Relaxed structures from a DFT study of S substituting for W at the coincidence interface of tetragonal WSi2(110) with N-terminated TiN(111)

They can include metastable forms and reference structures, such as a clean host or a free molecule. Learned potentials proposed many of the starting structures, and made any amorphous part.

A periodic cell (N36SSi52Ti27W25), relaxed in r2SCAN with the first 30 atoms held:
141
Lattice="9.0291 0 0 4.4596 7.8509 0 0.211 0.8546 23.8092" pbc="T T T"
Ti 1.488 0.871 19.346
Ti 7.527 0.857 19.289
Ti 6.018 3.502 19.304
Ti 9.008 3.496 19.255
Ti 4.458 6.132 19.273
Ti 7.488 6.1 19.286
Ti 10.525 6.139 19.298
Ti 4.536 0.872 19.383
Ti 3.003 3.52 19.427
N 1.38 2.684 20.333
N 7.472 7.735 20.333
N 4.603 2.68 20.39
N 3.004 5.223 20.354
N 8.992 5.24 20.44
N 4.514 7.879 20.362
N 10.48 7.886 20.368
N 7.53 2.649 20.507
N 6.009 5.255 20.503
W 7.517 4.397 21.996
Si 5.136 3.008 22.128
Si 9.947 2.996 22.067
Si 9.708 5.662 22.109
Si 7.502 7.181 22.072
Si 7.518 1.8 22.158
Si 5.261 5.669 22.156
W 2.986 4.462 22.406
W 5.163 8.274 22.364
W 9.798 8.267 22.392
Si 12.005 7.001 22.517
Si 2.984 1.752 22.559
Si 8.391 4.151 0.604
Si 6.186 0.254 0.748
W 8.431 1.554 0.729
Si 1.642 2.88 0.745
Si 6.196 2.872 0.666
W 6.153 5.465 0.728
Si 8.413 6.76 0.738
Si 1.66 0.23 0.815
W 3.941 1.559 0.8
Si 3.915 4.158 0.752
W 10.653 5.469 0.807
Si 3.901 6.791 0.787
Si 2.826 0.897 3.023
Si 7.339 0.901 2.989
Si 5.061 2.198 3.026
Si 9.559 2.195 3.001
W 2.794 3.499 3.025
W 7.307 3.505 2.998
Si 5.056 4.816 2.99
Si 9.554 4.81 3.015
Si 7.281 6.106 2.993
Si 11.784 6.108 3.015
W 5.021 7.428 3.029
W 9.534 7.434 3.023
Si 1.694 0.224 5.282
Si 6.206 0.218 5.271
W 3.947 1.537 5.281
W 8.458 1.542 5.272
Si 1.689 2.845 5.291
Si 6.208 2.848 5.269
Si 3.914 4.143 5.294
Si 8.432 4.14 5.273
W 6.179 5.449 5.268
W 10.69 5.452 5.279
Si 3.912 6.769 5.28
Si 8.433 6.773 5.27
Si 7.343 0.857 7.533
Si 5.056 2.168 7.54
Si 5.057 4.807 7.535
Si 9.599 4.809 7.548
Si 7.309 6.124 7.502
W 5.032 7.43 7.497
W 9.551 7.406 7.529
Si 2.83 0.876 7.594
Si 9.61 2.179 7.56
W 2.815 3.485 7.581
W 7.333 3.477 7.554
Si 11.818 6.101 7.581
W 6.16 5.514 9.646
W 8.505 1.438 9.722
W 3.985 1.481 9.826
Si 6.206 2.687 9.767
Si 8.567 4.09 9.755
W 10.69 5.463 9.834
Si 3.942 6.775 9.812
Si 8.413 6.754 9.801
Si 6.158 8.046 9.82
Si 10.702 8.018 9.813
Si 3.967 4.119 9.859
Si 1.705 2.77 10.086
S 7.015 3.96 11.364
Si 5.147 5.134 11.838
Si 8.368 1.286 12.159
W 3.042 3.566 12.194
Si 4.346 0.848 12.253
Si 10.347 6.054 12.259
N 10.22 7.746 12.969
N 4.499 2.443 13.203
N 11.812 5.389 13.213
N 7.609 2.4 13.332
N 1.529 2.666 13.315
N 9.09 5.311 13.301
N 4.407 7.96 13.291
N 7.551 7.957 13.303
N 5.876 5.354 13.395
Ti 7.55 4.359 14.173
Ti 6.001 7.121 14.245
Ti 6.025 1.8 14.406
Ti 4.424 4.347 14.396
Ti 12.031 6.981 14.439
Ti 2.978 1.79 14.47
Ti 9.192 1.863 14.508
Ti 10.498 4.359 14.457
Ti 8.923 6.978 14.509
N 7.502 0.869 15.649
N 6.011 3.495 15.563
N 8.969 3.554 15.639
N 4.443 6.149 15.603
N 7.457 6.115 15.584
N 1.527 0.865 15.67
N 4.53 0.892 15.675
N 3.009 3.526 15.679
N 10.497 6.149 15.669
Ti 7.507 2.625 16.831
Ti 8.985 5.24 16.816
Ti 6.004 5.251 16.767
Ti 7.464 7.891 16.85
Ti 1.527 2.643 16.889
Ti 4.502 2.618 16.878
Ti 2.956 5.272 16.885
Ti 4.444 7.884 16.868
Ti 10.493 7.869 16.897
N 7.475 4.381 18.043
N 5.98 6.972 18.036
N 3.019 1.765 18.113
N 6.022 1.776 18.072
N 9.025 1.771 18.057
N 4.505 4.377 18.061
N 10.507 4.385 18.077
N 8.976 6.983 18.06
N 12.002 6.996 18.098

A periodic cell (N36SSi52Ti27W25), relaxed in r2SCAN with the first 30 atoms held:
141
Lattice="9.0291 0 0 4.4596 7.8509 0 0.211 0.8546 23.8092" pbc="T T T"
Ti 1.488 0.871 19.346
Ti 7.527 0.857 19.289
Ti 6.018 3.502 19.304
Ti 9.008 3.496 19.255
Ti 4.458 6.132 19.273
Ti 7.488 6.1 19.286
Ti 10.525 6.139 19.298
Ti 4.536 0.872 19.383
Ti 3.003 3.52 19.427
N 1.38 2.684 20.333
N 7.472 7.735 20.333
N 4.603 2.68 20.39
N 3.004 5.223 20.354
N 8.992 5.24 20.44
N 4.514 7.879 20.362
N 10.48 7.886 20.368
N 7.53 2.649 20.507
N 6.009 5.255 20.503
W 7.517 4.397 21.996
Si 5.136 3.008 22.128
Si 9.947 2.996 22.067
Si 9.708 5.662 22.109
Si 7.502 7.181 22.072
Si 7.518 1.8 22.158
Si 5.261 5.669 22.156
W 2.986 4.462 22.406
W 5.163 8.274 22.364
W 9.798 8.267 22.392
Si 12.005 7.001 22.517
Si 2.984 1.752 22.559
Si 8.36 4.169 0.595
Si 6.154 0.273 0.74
W 8.396 1.575 0.717
Si 6.162 2.891 0.655
Si 10.637 2.897 0.727
Si 3.883 4.177 0.746
W 6.122 5.484 0.72
Si 8.381 6.779 0.726
Si 1.626 0.252 0.805
W 3.909 1.578 0.797
W 10.619 5.487 0.798
Si 3.869 6.812 0.779
Si 2.764 0.93 3.007
Si 7.275 0.934 2.969
Si 5 2.23 3.011
Si 9.492 2.227 2.981
W 2.729 3.53 3.006
W 7.243 3.536 2.986
Si 4.995 4.85 2.969
Si 9.488 4.842 2.992
Si 7.218 6.14 2.974
Si 11.718 6.142 3
W 4.958 7.461 3.013
W 9.471 7.466 3.012
Si 6.112 0.267 5.248
Si 1.589 2.894 5.248
Si 3.82 4.189 5.231
W 6.085 5.505 5.245
Si 8.345 6.82 5.24
Si 1.599 0.27 5.261
W 3.849 1.593 5.269
W 8.362 1.582 5.25
Si 6.114 2.894 5.259
Si 8.337 4.189 5.257
W 10.596 5.493 5.265
Si 3.817 6.818 5.258
Si 4.936 4.847 7.437
Si 2.728 0.923 7.539
Si 7.224 0.933 7.522
Si 9.453 2.232 7.487
W 2.685 3.546 7.534
W 7.203 3.546 7.542
Si 7.209 6.179 7.476
Si 11.685 6.168 7.538
W 4.919 7.482 7.505
W 9.441 7.47 7.48
Si 4.956 2.223 7.559
Si 9.44 4.859 7.566
W 6.011 5.538 9.616
Si 1.508 2.844 9.664
Si 3.81 4.327 9.709
W 3.876 1.519 9.799
W 8.37 1.545 9.763
Si 6.083 2.865 9.806
W 10.511 5.605 9.774
Si 8.312 6.846 9.761
Si 12.795 6.864 9.786
Si 6.048 8.096 9.795
Si 10.553 8.116 9.758
Si 8.189 4.294 9.959
S 3.008 3.209 11.401
Si 5.979 5.461 11.829
W 9.605 3.484 11.898
Si 8.286 1.24 12.159
Si 4.442 0.896 12.316
Si 10.569 6.061 12.268
N 10.342 7.757 12.991
N 7.729 2.566 13.217
N 9.201 5.205 13.168
N 4.619 2.379 13.345
N 11.912 5.409 13.309
N 7.622 7.933 13.29
N 4.429 7.977 13.299
N 6.059 5.237 13.423
N 1.519 2.608 13.467
Ti 7.674 4.282 14.269
Ti 6.077 7.126 14.339
Ti 2.987 1.807 14.444
Ti 4.46 4.303 14.369
Ti 12.12 6.979 14.449
Ti 6.082 1.794 14.481
Ti 10.608 4.355 14.5
Ti 8.993 6.952 14.489
Ti 9.13 1.758 14.599
N 6.053 3.492 15.581
N 4.515 6.127 15.583
N 7.523 6.107 15.595
N 1.582 0.86 15.691
N 4.58 0.853 15.677
N 7.55 0.868 15.671
N 3.072 3.502 15.677
N 9.035 3.539 15.671
N 10.542 6.137 15.677
Ti 6.042 5.234 16.755
Ti 8.998 5.249 16.846
Ti 1.567 2.631 16.874
Ti 4.532 2.613 16.865
Ti 7.529 2.639 16.858
Ti 2.997 5.251 16.867
Ti 4.486 7.849 16.879
Ti 7.516 7.875 16.862
Ti 10.555 7.862 16.897
N 6.01 6.968 18.045
N 3.042 1.758 18.115
N 6.035 1.771 18.079
N 9.043 1.758 18.069
N 4.526 4.369 18.06
N 7.499 4.381 18.061
N 10.531 4.378 18.073
N 9.004 6.981 18.066
N 12.02 6.981 18.109

A periodic cell (N36SSi52Ti27W25), relaxed in r2SCAN with the first 30 atoms held:
141
Lattice="9.0291 0 0 4.4596 7.8509 0 0.211 0.8546 23.8092" pbc="T T T"
Ti 1.488 0.871 19.346
Ti 7.527 0.857 19.289
Ti 6.018 3.502 19.304
Ti 9.008 3.496 19.255
Ti 4.458 6.132 19.273
Ti 7.488 6.1 19.286
Ti 10.525 6.139 19.298
Ti 4.536 0.872 19.383
Ti 3.003 3.52 19.427
N 1.38 2.684 20.333
N 7.472 7.735 20.333
N 4.603 2.68 20.39
N 3.004 5.223 20.354
N 8.992 5.24 20.44
N 4.514 7.879 20.362
N 10.48 7.886 20.368
N 7.53 2.649 20.507
N 6.009 5.255 20.503
W 7.517 4.397 21.996
Si 5.136 3.008 22.128
Si 9.947 2.996 22.067
Si 9.708 5.662 22.109
Si 7.502 7.181 22.072
Si 7.518 1.8 22.158
Si 5.261 5.669 22.156
W 2.986 4.462 22.406
W 5.163 8.274 22.364
W 9.798 8.267 22.392
Si 12.005 7.001 22.517
Si 2.984 1.752 22.559
Si 8.379 4.165 0.616
W 8.416 1.57 0.736
Si 6.183 2.887 0.683
W 6.14 5.48 0.74
Si 8.4 6.775 0.749
Si 1.647 0.246 0.822
Si 6.171 0.268 0.758
W 3.927 1.574 0.808
Si 10.66 2.895 0.754
Si 3.902 4.173 0.763
W 10.641 5.484 0.814
Si 3.888 6.806 0.794
Si 2.803 0.923 3.035
Si 7.314 0.926 3.005
Si 5.037 2.226 3.038
Si 9.532 2.222 3.015
W 2.771 3.527 3.043
W 7.284 3.526 3.017
Si 5.035 4.844 3.015
Si 9.525 4.836 3.026
Si 7.251 6.13 3.024
Si 11.756 6.133 3.03
W 4.992 7.458 3.036
W 9.505 7.458 3.039
Si 1.657 0.255 5.286
Si 6.164 0.258 5.277
W 3.914 1.579 5.296
W 8.421 1.573 5.306
Si 1.649 2.887 5.302
Si 6.166 2.894 5.3
Si 3.894 4.187 5.334
Si 8.389 4.182 5.313
W 6.142 5.493 5.296
W 10.647 5.49 5.293
Si 3.879 6.795 5.288
Si 8.385 6.798 5.314
Si 2.803 0.911 7.527
Si 11.774 6.124 7.532
W 4.987 7.472 7.527
W 9.506 7.455 7.54
Si 7.279 0.922 7.551
Si 5.026 2.243 7.594
Si 9.55 2.245 7.582
W 2.748 3.531 7.579
W 7.278 3.534 7.603
Si 9.524 4.843 7.615
Si 5.051 4.876 7.735
Si 7.211 6.137 7.661
Si 6.096 8.176 9.721
W 3.906 1.517 9.811
W 8.4 1.587 9.774
Si 3.889 4.157 9.812
Si 8.467 6.836 9.775
Si 3.804 6.894 9.753
Si 10.627 8.118 9.784
Si 1.669 2.841 9.918
Si 8.18 4.423 9.872
W 10.673 5.532 9.856
Si 6.167 2.846 9.968
S 5.446 6.641 11.169
Si 5.63 4.507 11.647
W 9.319 3.564 11.925
W 2.977 3.613 12.091
Si 8.146 1.218 12.152
Si 10.473 6.122 12.239
Si 4.339 0.905 12.253
N 10.277 7.803 12.954
N 4.478 2.457 13.22
N 7.659 2.569 13.195
N 9.147 5.274 13.172
N 11.892 5.382 13.19
N 1.543 2.604 13.299
N 6.033 5.065 13.277
N 7.583 7.934 13.279
N 13.348 8.017 13.332
Ti 7.57 4.322 14.248
Ti 6.024 7.016 14.21
Ti 4.454 4.34 14.35
Ti 12.076 6.965 14.432
Ti 2.943 1.772 14.453
Ti 6.019 1.793 14.465
Ti 9.128 1.786 14.54
Ti 10.554 4.347 14.507
Ti 8.938 6.952 14.464
N 1.541 0.833 15.641
N 4.536 0.874 15.638
N 7.516 0.886 15.627
N 6.022 3.486 15.583
N 4.494 6.123 15.553
N 7.471 6.101 15.555
N 3.042 3.505 15.664
N 9.006 3.529 15.651
N 10.515 6.137 15.654
Ti 6.016 5.239 16.749
Ti 7.53 2.627 16.846
Ti 8.984 5.245 16.814
Ti 7.487 7.869 16.837
Ti 1.538 2.632 16.874
Ti 4.502 2.616 16.869
Ti 2.981 5.251 16.864
Ti 4.462 7.874 16.851
Ti 10.516 7.858 16.874
N 7.487 4.379 18.049
N 5.989 6.967 18.029
N 3.025 1.754 18.105
N 6.027 1.764 18.066
N 9.033 1.757 18.063
N 4.511 4.371 18.056
N 10.519 4.377 18.064
N 8.988 6.982 18.055
N 12.009 6.986 18.097

A periodic cell (N36SSi52Ti27W25), relaxed in r2SCAN with the first 30 atoms held:
141
Lattice="9.0291 0 0 4.4596 7.8509 0 0.211 0.8546 23.8092" pbc="T T T"
Ti 1.488 0.871 19.346
Ti 7.527 0.857 19.289
Ti 6.018 3.502 19.304
Ti 9.008 3.496 19.255
Ti 4.458 6.132 19.273
Ti 7.488 6.1 19.286
Ti 10.525 6.139 19.298
Ti 4.536 0.872 19.383
Ti 3.003 3.52 19.427
N 1.38 2.684 20.333
N 7.472 7.735 20.333
N 4.603 2.68 20.39
N 3.004 5.223 20.354
N 8.992 5.24 20.44
N 4.514 7.879 20.362
N 10.48 7.886 20.368
N 7.53 2.649 20.507
N 6.009 5.255 20.503
W 7.517 4.397 21.996
Si 5.136 3.008 22.128
Si 9.947 2.996 22.067
Si 9.708 5.662 22.109
Si 7.502 7.181 22.072
Si 7.518 1.8 22.158
Si 5.261 5.669 22.156
W 2.986 4.462 22.406
W 5.163 8.274 22.364
W 9.798 8.267 22.392
Si 12.005 7.001 22.517
Si 2.984 1.752 22.559
Si 8.371 4.157 0.599
Si 6.165 0.26 0.746
W 8.409 1.562 0.729
Si 6.174 2.879 0.661
Si 10.651 2.886 0.738
W 6.132 5.471 0.73
Si 8.393 6.767 0.733
Si 1.639 0.238 0.811
W 3.919 1.565 0.803
Si 3.893 4.165 0.752
W 10.633 5.476 0.805
Si 3.881 6.8 0.785
Si 2.787 0.908 3.019
Si 7.301 0.913 2.982
Si 5.019 2.207 3.021
Si 9.516 2.205 2.996
W 2.752 3.508 3.028
W 7.266 3.513 2.999
Si 5.016 4.827 2.984
Si 9.514 4.821 3.003
Si 7.238 6.115 2.987
Si 11.742 6.118 3.01
W 4.98 7.439 3.027
W 9.493 7.444 3.023
Si 1.631 0.235 5.278
Si 6.147 0.235 5.251
W 3.89 1.55 5.293
W 8.401 1.551 5.281
Si 1.632 2.861 5.28
Si 6.145 2.862 5.256
Si 3.851 4.154 5.284
Si 8.373 4.154 5.263
W 6.114 5.466 5.265
W 10.63 5.469 5.28
Si 3.853 6.782 5.278
Si 8.375 6.789 5.253
Si 7.26 0.871 7.528
Si 9.533 2.179 7.545
W 7.259 3.497 7.542
Si 4.977 4.801 7.524
Si 9.518 4.827 7.542
Si 7.232 6.118 7.47
W 4.956 7.433 7.528
W 9.478 7.422 7.522
Si 2.752 0.913 7.573
Si 5.001 2.201 7.576
W 2.732 3.505 7.582
Si 11.732 6.116 7.577
Si 8.203 7.014 9.607
Si 8.549 3.857 9.65
W 6.086 5.498 9.657
W 3.915 1.546 9.83
W 8.367 1.457 9.757
Si 3.834 4.194 9.85
Si 3.854 6.756 9.794
Si 10.591 8.055 9.829
Si 6.161 2.838 9.854
W 10.597 5.47 9.851
Si 6.009 8.074 9.861
Si 1.675 2.782 10.093
S 8.129 5.428 11.066
Si 5.251 4.896 11.807
Si 8.261 1.331 12.179
W 3.048 3.55 12.189
Si 4.374 0.864 12.256
Si 10.488 6.081 12.343
N 10.278 7.779 12.971
N 4.536 2.431 13.213
N 11.898 5.389 13.238
N 7.608 2.526 13.283
N 1.555 2.667 13.339
N 5.998 5.239 13.301
N 7.594 7.939 13.289
N 4.402 8.006 13.275
N 9.211 5.333 13.389
Ti 7.595 4.333 14.247
Ti 6.027 7.096 14.23
Ti 6.042 1.808 14.427
Ti 4.457 4.345 14.369
Ti 3.005 1.787 14.453
Ti 9.224 1.866 14.492
Ti 10.545 4.359 14.491
Ti 8.956 6.974 14.519
Ti 12.096 7.011 14.464
N 7.529 0.886 15.639
N 6.035 3.499 15.572
N 4.498 6.143 15.575
N 7.485 6.119 15.582
N 1.554 0.857 15.653
N 4.553 0.893 15.681
N 3.053 3.52 15.678
N 9.01 3.545 15.66
N 10.54 6.16 15.693
Ti 7.54 2.621 16.835
Ti 9.008 5.247 16.831
Ti 6.031 5.257 16.76
Ti 7.486 7.891 16.843
Ti 1.544 2.636 16.88
Ti 4.529 2.625 16.882
Ti 2.998 5.271 16.89
Ti 4.464 7.884 16.869
Ti 10.52 7.868 16.906
N 7.492 4.381 18.047
N 5.994 6.974 18.033
N 3.036 1.765 18.11
N 6.036 1.776 18.074
N 9.043 1.769 18.061
N 4.521 4.377 18.064
N 10.527 4.382 18.075
N 8.987 6.986 18.062
N 12.015 6.996 18.1

A periodic cell (N36SSi52Ti27W25), relaxed in r2SCAN with the first 30 atoms held:
141
Lattice="9.0291 0 0 4.4596 7.8509 0 0.211 0.8546 23.8092" pbc="T T T"
Ti 1.488 0.871 19.346
Ti 7.527 0.857 19.289
Ti 6.018 3.502 19.304
Ti 9.008 3.496 19.255
Ti 4.458 6.132 19.273
Ti 7.488 6.1 19.286
Ti 10.525 6.139 19.298
Ti 4.536 0.872 19.383
Ti 3.003 3.52 19.427
N 1.38 2.684 20.333
N 7.472 7.735 20.333
N 4.603 2.68 20.39
N 3.004 5.223 20.354
N 8.992 5.24 20.44
N 4.514 7.879 20.362
N 10.48 7.886 20.368
N 7.53 2.649 20.507
N 6.009 5.255 20.503
W 7.517 4.397 21.996
Si 5.136 3.008 22.128
Si 9.947 2.996 22.067
Si 9.708 5.662 22.109
Si 7.502 7.181 22.072
Si 7.518 1.8 22.158
Si 5.261 5.669 22.156
W 2.986 4.462 22.406
W 5.163 8.274 22.364
W 9.798 8.267 22.392
Si 12.005 7.001 22.517
Si 2.984 1.752 22.559
Si 8.389 4.147 0.608
Si 6.183 0.251 0.75
W 8.429 1.551 0.731
Si 1.64 2.876 0.746
Si 6.193 2.868 0.67
W 6.151 5.46 0.73
Si 8.41 6.757 0.74
Si 1.658 0.227 0.817
W 3.938 1.555 0.804
Si 3.912 4.154 0.755
W 10.651 5.465 0.808
Si 3.898 6.788 0.79
Si 2.82 0.887 3.028
Si 7.333 0.892 2.994
Si 5.055 2.189 3.031
Si 9.552 2.186 3.006
W 2.787 3.491 3.026
W 7.3 3.495 3.001
Si 5.051 4.808 2.995
Si 9.547 4.801 3.016
Si 7.274 6.098 2.998
Si 11.778 6.099 3.02
W 5.014 7.419 3.03
W 9.527 7.424 3.025
Si 1.685 0.208 5.294
Si 6.193 0.205 5.276
W 3.936 1.524 5.285
W 8.453 1.521 5.278
Si 1.678 2.832 5.292
Si 6.198 2.834 5.282
Si 3.904 4.127 5.289
Si 8.422 4.127 5.282
W 6.168 5.442 5.271
W 10.681 5.437 5.28
Si 3.904 6.755 5.286
Si 8.422 6.758 5.274
Si 7.328 0.844 7.537
W 7.319 3.469 7.55
Si 5.038 4.769 7.53
Si 7.309 6.087 7.532
W 5.029 7.394 7.529
W 9.548 7.395 7.513
Si 2.823 0.852 7.598
Si 5.06 2.151 7.576
Si 9.595 2.161 7.563
W 2.797 3.456 7.57
Si 9.582 4.796 7.576
Si 11.81 6.08 7.574
W 8.442 1.47 9.742
W 6.116 5.457 9.693
W 3.974 1.447 9.836
Si 6.209 2.765 9.803
Si 8.576 3.968 9.817
Si 3.933 4.065 9.84
W 10.715 5.461 9.808
Si 3.917 6.763 9.826
Si 8.456 6.752 9.829
Si 6.125 8.023 9.847
Si 10.682 8.032 9.797
Si 1.704 2.752 10.05
S 7.72 5.075 11.447
Si 5.078 5.023 11.803
Si 8.297 1.336 12.144
W 3.007 3.546 12.172
Si 4.359 0.844 12.258
Si 10.433 6.083 12.268
N 10.254 7.772 12.974
N 4.49 2.448 13.2
N 11.855 5.39 13.225
N 7.575 2.509 13.255
N 1.519 2.675 13.332
N 5.816 5.312 13.327
N 7.565 7.944 13.305
N 13.401 8.015 13.281
N 9.215 5.353 13.389
Ti 7.527 4.388 13.894
Ti 5.995 7.126 14.271
Ti 6.004 1.818 14.427
Ti 4.412 4.343 14.411
Ti 12.05 7.009 14.431
Ti 2.973 1.783 14.457
Ti 9.184 1.867 14.505
Ti 10.521 4.365 14.496
Ti 8.941 6.997 14.533
N 6.018 3.512 15.547
N 7.503 0.895 15.632
N 8.981 3.557 15.641
N 7.461 6.12 15.564
N 4.455 6.158 15.592
N 1.522 0.875 15.662
N 4.531 0.906 15.68
N 3.015 3.518 15.691
N 10.517 6.165 15.691
Ti 6.018 5.256 16.748
Ti 7.517 2.651 16.816
Ti 8.974 5.243 16.814
Ti 7.466 7.913 16.845
Ti 1.546 2.628 16.89
Ti 4.493 2.622 16.885
Ti 2.97 5.286 16.895
Ti 4.439 7.892 16.865
Ti 10.508 7.873 16.902
N 7.478 4.386 18.042
N 5.983 6.975 18.029
N 3.024 1.768 18.128
N 6.027 1.783 18.069
N 9.025 1.776 18.055
N 4.513 4.379 18.061
N 10.508 4.386 18.073
N 8.978 6.989 18.06
N 12.005 7.001 18.102

A slab (N36SSi52Ti27W25), relaxed in r2SCAN with the first 30 atoms held:
141
Lattice="9.0291 0 0 4.4596 7.8509 0 0 0 35.81" pbc="T T F"
Ti 9.008 3.496 12.332
Ti 1.488 0.871 12.423
Ti 7.527 0.857 12.367
Ti 6.018 3.502 12.382
Ti 4.458 6.132 12.35
Ti 7.488 6.1 12.364
Ti 10.525 6.139 12.375
Ti 4.536 0.872 12.461
Ti 3.003 3.52 12.505
N 0.054 0.028 13.44
N 6.02 0.035 13.446
N 10.409 2.684 13.41
N 3.004 5.223 13.431
N 7.472 7.735 13.411
N 4.603 2.68 13.467
N 8.992 5.24 13.517
N 7.53 2.649 13.585
N 6.009 5.255 13.58
Si 9.947 2.996 15.145
W 7.517 4.397 15.073
Si 7.518 1.8 15.235
Si 5.136 3.008 15.206
Si 5.261 5.669 15.233
Si 9.708 5.662 15.187
Si 7.502 7.181 15.15
W 0.703 0.423 15.442
W 5.338 0.416 15.47
W 2.986 4.462 15.484
Si 2.984 1.752 15.637
Si 12.005 7.001 15.594
N 0.004 0.006 6.504
N 3.015 0.007 6.503
N 6.024 0.007 6.506
N 1.492 2.623 6.503
N 4.501 2.624 6.509
N 7.509 2.622 6.502
N 2.978 5.24 6.507
N 5.985 5.24 6.501
N 8.997 5.241 6.499
Ti 6.004 1.746 7.249
Ti 9.016 1.747 7.241
Ti 4.481 4.364 7.25
Ti 7.491 4.364 7.228
Ti 10.502 4.364 7.242
Ti 5.968 6.983 7.24
Ti 8.979 6.983 7.241
Ti 11.988 6.981 7.25
Ti 2.996 1.747 7.25
N 1.523 0.889 8.785
N 4.514 0.888 8.792
N 7.529 0.887 8.778
N 2.999 3.492 8.793
N 6.004 3.5 8.792
N 9.022 3.5 8.786
N 4.487 6.113 8.779
N 7.495 6.121 8.787
N 10.5 6.115 8.782
Ti 0.012 0.014 9.908
Ti 3.028 0.015 9.899
Ti 6.038 0.016 9.918
Ti 1.509 2.629 9.9
Ti 4.509 2.627 9.926
Ti 7.519 2.621 9.88
Ti 2.988 5.245 9.919
Ti 5.99 5.25 9.879
Ti 9.018 5.254 9.875
N 6.025 1.76 11.137
N 9.026 1.759 11.118
N 4.503 4.373 11.138
N 7.501 4.371 11.123
N 10.514 4.376 11.126
N 5.984 6.986 11.118
N 8.995 6.986 11.127
N 3.016 1.759 11.155
N 12.002 6.991 11.154
Si 8.591 5.018 17.494
Si 6.385 1.12 17.64
W 8.628 2.421 17.619
Si 6.395 3.739 17.561
Si 10.869 3.748 17.634
Si 4.115 5.026 17.645
W 6.354 6.332 17.621
Si 8.614 7.626 17.633
Si 1.86 1.099 17.708
W 4.139 2.426 17.693
W 10.855 6.337 17.7
Si 13.129 7.659 17.679
W 0.75 0.454 19.925
W 5.262 0.458 19.925
Si 3.016 1.772 19.921
Si 7.525 1.776 19.887
Si 5.25 3.071 19.921
Si 9.745 3.071 19.892
W 2.982 4.375 19.923
W 7.494 4.379 19.899
Si 5.247 5.694 19.885
Si 9.739 5.686 19.906
Si 7.47 6.983 19.895
Si 11.972 6.986 19.908
Si 1.876 1.11 22.181
Si 6.378 1.104 22.19
W 4.13 2.417 22.192
W 8.632 2.423 22.177
Si 6.379 3.729 22.168
Si 10.894 3.729 22.172
Si 4.098 5.03 22.168
Si 8.604 5.028 22.174
W 6.358 6.338 22.18
W 10.862 6.344 22.178
Si 8.61 7.659 22.178
Si 13.117 7.654 22.175
W 0.747 0.459 24.413
Si 9.757 3.068 24.433
W 2.977 4.374 24.425
Si 5.216 5.684 24.441
Si 9.757 5.702 24.44
Si 7.472 7.003 24.45
Si 12.001 6.988 24.448
W 5.271 0.453 24.474
Si 3.017 1.756 24.482
Si 7.514 1.776 24.455
Si 5.232 3.058 24.505
W 7.485 4.368 24.475
W 8.678 2.428 26.645
Si 10.958 3.614 26.637
Si 8.565 5.15 26.598
W 10.847 6.308 26.643
W 6.309 6.376 26.615
Si 6.532 1.004 26.708
Si 1.816 1.081 26.713
W 4.098 2.436 26.749
Si 4.066 5.11 26.729
Si 13.16 7.677 26.724
Si 6.247 3.818 26.823
Si 8.519 7.737 26.847
W 9.784 4.38 28.58
Si 7.488 5.709 28.731
Si 5.551 1.568 28.755
Si 7.508 3.147 28.788
Si 9.684 6.97 28.838
S 2.739 3.239 28.95
